Relaxed structures: FrK2H3

In FrK2H3, a fraction x of the K atoms was replaced by Rb. Every composition used one cell of 12 atoms with 4 of these sites, and the atoms and the lattice relaxed.

FrK2H3 (P-3m1), relaxed in r2SCAN:
{"group": "P-3m1", "cell": {"a": 4.188, "c": 10.395}, "sites": [["Fr", "1a", 0, 0, 0], ["H", "1b", 0, 0, 0.5], ["H", "2d", "1/3", "2/3", 0.1964], ["K", "2d", "1/3", "2/3", 0.6528]]}

FrK2H3 (P-3m1), relaxed in r2SCAN+rVV10:
{"group": "P-3m1", "cell": {"a": 4.147, "c": 10.287}, "sites": [["Fr", "1a", 0, 0, 0], ["H", "1b", 0, 0, 0.5], ["H", "2d", "1/3", "2/3", 0.1967], ["K", "2d", "1/3", "2/3", 0.6532]]}

Fr2RbK3H6 (Cm), relaxed in PBEsol:
{"group": "Cm", "cell": {"a": 21.868, "b": 4.17, "c": 7.228, "beta": 109.28}, "sites": [["Fr", "2a", 0.4981, 0.5, 0.9974], ["Fr", "2a", 0.4999, 0, 0.5006], ["H", "2a", 0.0933, 0.5, 0.2519], ["H", "2a", 0.0957, 0, 0.7702], ["H", "2a", 0.2514, 0, 0.2447], ["H", "2a", 0.2534, 0.5, 0.7604], ["H", "2a", 0.4019, 0, 0.7311], ["H", "2a", 0.4042, 0.5, 0.2416], ["K", "2a", 0.1729, 0.5, 0.0064], ["K", "2a", 0.3282, 0, 0.9965], ["K", "2a", 0.3283, 0.5, 0.4933], ["Rb", "2a", 0.1726, 0, 0.5059]]}

Fr2RbK3H6 (Cm), relaxed in r2SCAN+rVV10:
{"group": "Cm", "cell": {"a": 21.962, "b": 4.186, "c": 7.258, "beta": 109.27}, "sites": [["Fr", "2a", 0.0001, 0.5, 0.5008], ["Fr", "2a", 0.4978, 0.5, 0.9969], ["H", "2a", 0.0944, 0.5, 0.2524], ["H", "2a", 0.0969, 0, 0.7719], ["H", "2a", 0.2516, 0, 0.2447], ["H", "2a", 0.2536, 0.5, 0.761], ["H", "2a", 0.4008, 0, 0.73], ["H", "2a", 0.403, 0.5, 0.2402], ["K", "2a", 0.1733, 0.5, 0.0069], ["K", "2a", 0.3277, 0.5, 0.4926], ["K", "2a", 0.3279, 0, 0.9962], ["Rb", "2a", 0.173, 0, 0.5062]]}

FrRbKH3 (C2/m), relaxed in PBEsol:
{"group": "C2/m", "cell": {"a": 22.029, "b": 4.211, "c": 7.304, "beta": 109.34}, "sites": [["Fr", "4i", 0.2483, 0.5, 0.7465], ["H", "2a", 0, 0, 0], ["H", "2d", 0, 0.5, 0.5], ["H", "4i", 0.1534, 0, 0.4753], ["H", "4i", 0.158, 0.5, 0.0024], ["K", "4i", 0.0785, 0.5, 0.2431], ["Rb", "4i", 0.0789, 0, 0.747]]}

FrRbKH3 (C2/m), relaxed in r2SCAN+rVV10:
{"group": "C2/m", "cell": {"a": 22.114, "b": 4.228, "c": 7.334, "beta": 109.31}, "sites": [["Fr", "4i", 0.2477, 0.5, 0.746], ["H", "2a", 0, 0, 0], ["H", "2d", 0, 0.5, 0.5], ["H", "4i", 0.1523, 0, 0.4728], ["H", "4i", 0.157, 0.5, 0.0027], ["K", "4i", 0.0779, 0.5, 0.2424], ["Rb", "4i", 0.0787, 0, 0.7467]]}

Fr2Rb3KH6 (Cm), relaxed in PBEsol:
{"group": "Cm", "cell": {"a": 22.207, "b": 4.249, "c": 7.364, "beta": 109.34}, "sites": [["Fr", "2a", 0.4983, 0.5, 0.9975], ["Fr", "2a", 0.4997, 0, 0.5006], ["H", "2a", 0.0906, 0.5, 0.2533], ["H", "2a", 0.0927, 0, 0.7634], ["H", "2a", 0.2514, 0.5, 0.7446], ["H", "2a", 0.2534, 0, 0.2598], ["H", "2a", 0.4048, 0, 0.7307], ["H", "2a", 0.407, 0.5, 0.248], ["K", "2a", 0.3295, 0.5, 0.4962], ["Rb", "2a", 0.1711, 0, 0.5032], ["Rb", "2a", 0.1718, 0.5, 0.0064], ["Rb", "2a", 0.3297, 0, 0.9964]]}

Fr2Rb3KH6 (Cm), relaxed in r2SCAN+rVV10:
{"group": "Cm", "cell": {"a": 22.303, "b": 4.267, "c": 7.395, "beta": 109.33}, "sites": [["Fr", "2a", 0.498, 0.5, 0.9972], ["Fr", "2a", 0.4999, 0, 0.5008], ["H", "2a", 0.0917, 0.5, 0.2545], ["H", "2a", 0.0938, 0, 0.7644], ["H", "2a", 0.2516, 0.5, 0.7444], ["H", "2a", 0.2535, 0, 0.2603], ["H", "2a", 0.4036, 0, 0.729], ["H", "2a", 0.4058, 0.5, 0.2475], ["K", "2a", 0.329, 0.5, 0.4956], ["Rb", "2a", 0.1713, 0, 0.5033], ["Rb", "2a", 0.1724, 0.5, 0.007], ["Rb", "2a", 0.3293, 0, 0.996]]}

FrRb2H3 (P-3m1), relaxed in r2SCAN:
{"group": "P-3m1", "cell": {"a": 4.359, "c": 10.729}, "sites": [["Fr", "1a", 0, 0, 0], ["H", "1b", 0, 0, 0.5], ["H", "2d", "1/3", "2/3", 0.1849], ["Rb", "2d", "1/3", "2/3", 0.6585]]}

FrRb2H3 (P-3m1), relaxed in PBEsol:
{"group": "P-3m1", "cell": {"a": 4.289, "c": 10.555}, "sites": [["Fr", "1a", 0, 0, 0], ["H", "1b", 0, 0, 0.5], ["H", "2d", "1/3", "2/3", 0.1831], ["Rb", "2d", "1/3", "2/3", 0.6595]]}

FrRb2H3 (P-3m1), relaxed in r2SCAN+rVV10:
{"group": "P-3m1", "cell": {"a": 4.308, "c": 10.601}, "sites": [["Fr", "1a", 0, 0, 0], ["H", "1b", 0, 0, 0.5], ["H", "2d", "1/3", "2/3", 0.1853], ["Rb", "2d", "1/3", "2/3", 0.6586]]}
